Relaxed crystal structures

SrAu2O4 (P42/mmc), relaxed in r2SCAN+rVV10:
{"group": "P4_2/mmc", "cell": {"a": 6.285, "c": 5.607}, "sites": [["Sr", "2c", 0, 0.5, 0], ["Au", "4j", 0.2215, 0, 0], ["O", "8n", 0.2298, 0.2298, 0.25]]}

SrPdO3 (Pnma), relaxed in r2SCAN+rVV10:
{"group": "Pnma", "cell": {"a": 5.361, "b": 5.474, "c": 9.093}, "sites": [["Sr", "4c", 0.2515, 0.25, 0.0854], ["Pd", "4c", 0.1233, 0.25, 0.7494], ["O", "4c", 0.3782, 0.25, 0.5851], ["O", "8d", 0.1234, 0.5132, 0.3319]]}

SrPtO3 (Pnma), relaxed in r2SCAN+rVV10:
{"group": "Pnma", "cell": {"a": 5.569, "b": 5.468, "c": 8.983}, "sites": [["Sr", "4c", 0.2532, 0.25, 0.0863], ["Pt", "4c", 0.1343, 0.25, 0.7492], ["O", "4c", 0.3883, 0.25, 0.5853], ["O", "8d", 0.1135, 0.5161, 0.3315]]}

Sr2PdPtO6 (P21/m), relaxed in r2SCAN+rVV10:
{"group": "P2_1/m", "cell": {"a": 5.463, "b": 5.472, "c": 9.041, "beta": 90.01}, "sites": [["Sr", "2e", 0.2534, 0.25, 0.0864], ["Sr", "2e", 0.7514, 0.25, 0.4147], ["Pt", "2e", 0.1292, 0.25, 0.7493], ["Pd", "2e", 0.629, 0.25, 0.7507], ["O", "2e", 0.3847, 0.25, 0.5851], ["O", "2e", 0.8823, 0.25, 0.9149], ["O", "4f", 0.1196, 0.5145, 0.3319], ["O", "4f", 0.6167, 0.5144, 0.1684]]}

SrPdO3 (P63cm), relaxed in r2SCAN+rVV10:
{"group": "P6_3cm", "cell": {"a": 9.3, "c": 5.354}, "sites": [["Sr", "6c", 0.3342, 0, 0.25], ["Pd", "2a", 0, 0, 0.1271], ["Pd", "4b", "1/3", "2/3", 0.3805], ["O", "6c", 0.1614, 0, 0.881], ["O", "12d", 0.5051, 0.1734, 0.6268]]}

SrPdO3 (Pbca), relaxed in r2SCAN+rVV10:
{"group": "Pbca", "cell": {"a": 5.361, "b": 10.622, "c": 9.376}, "sites": [["Sr", "8c", 0.748, 0.1292, 0.5826], ["Pd", "8c", 0.1232, 0.1172, 0.2496], ["O", "8c", 0.3762, 0.1176, 0.4094], ["O", "8c", 0.3774, 0.2394, 0.1704], ["O", "8c", 0.3775, -0.0047, 0.1697]]}

SrMnO3 (Pnma), relaxed in r2SCAN+rVV10:
{"group": "Pnma", "cell": {"a": 4.838, "b": 5.46, "c": 9.307}, "sites": [["Sr", "4c", 0.247, 0.25, 0.0847], ["Mn", "4c", 0.0965, 0.25, 0.7496], ["O", "4c", 0.3515, 0.25, 0.594], ["O", "8d", 0.1496, 0.5196, 0.3283]]}

SrPdO3 (Cmcm), relaxed in r2SCAN+rVV10:
{"group": "Cmcm", "cell": {"a": 3.156, "b": 10.153, "c": 7.564}, "sites": [["Sr", "4c", 0, 0.2492, 0.25], ["Pd", "4a", 0, 0, 0], ["O", "4c", 0, 0.932, 0.25], ["O", "8f", 0, 0.3765, 0.5431]]}

SrPdO3 (Pnma), relaxed in r2SCAN+rVV10:
{"group": "Pnma", "cell": {"a": 6.689, "b": 3.191, "c": 11.524}, "sites": [["Sr", "4c", 0.0822, 0.25, 0.1753], ["Pd", "4c", 0.3358, 0.25, 0.9437], ["O", "4c", 0.2041, 0.25, 0.7921], ["O", "4c", 0.3276, 0.25, 0.4974], ["O", "4c", 0.4872, 0.25, 0.1001]]}
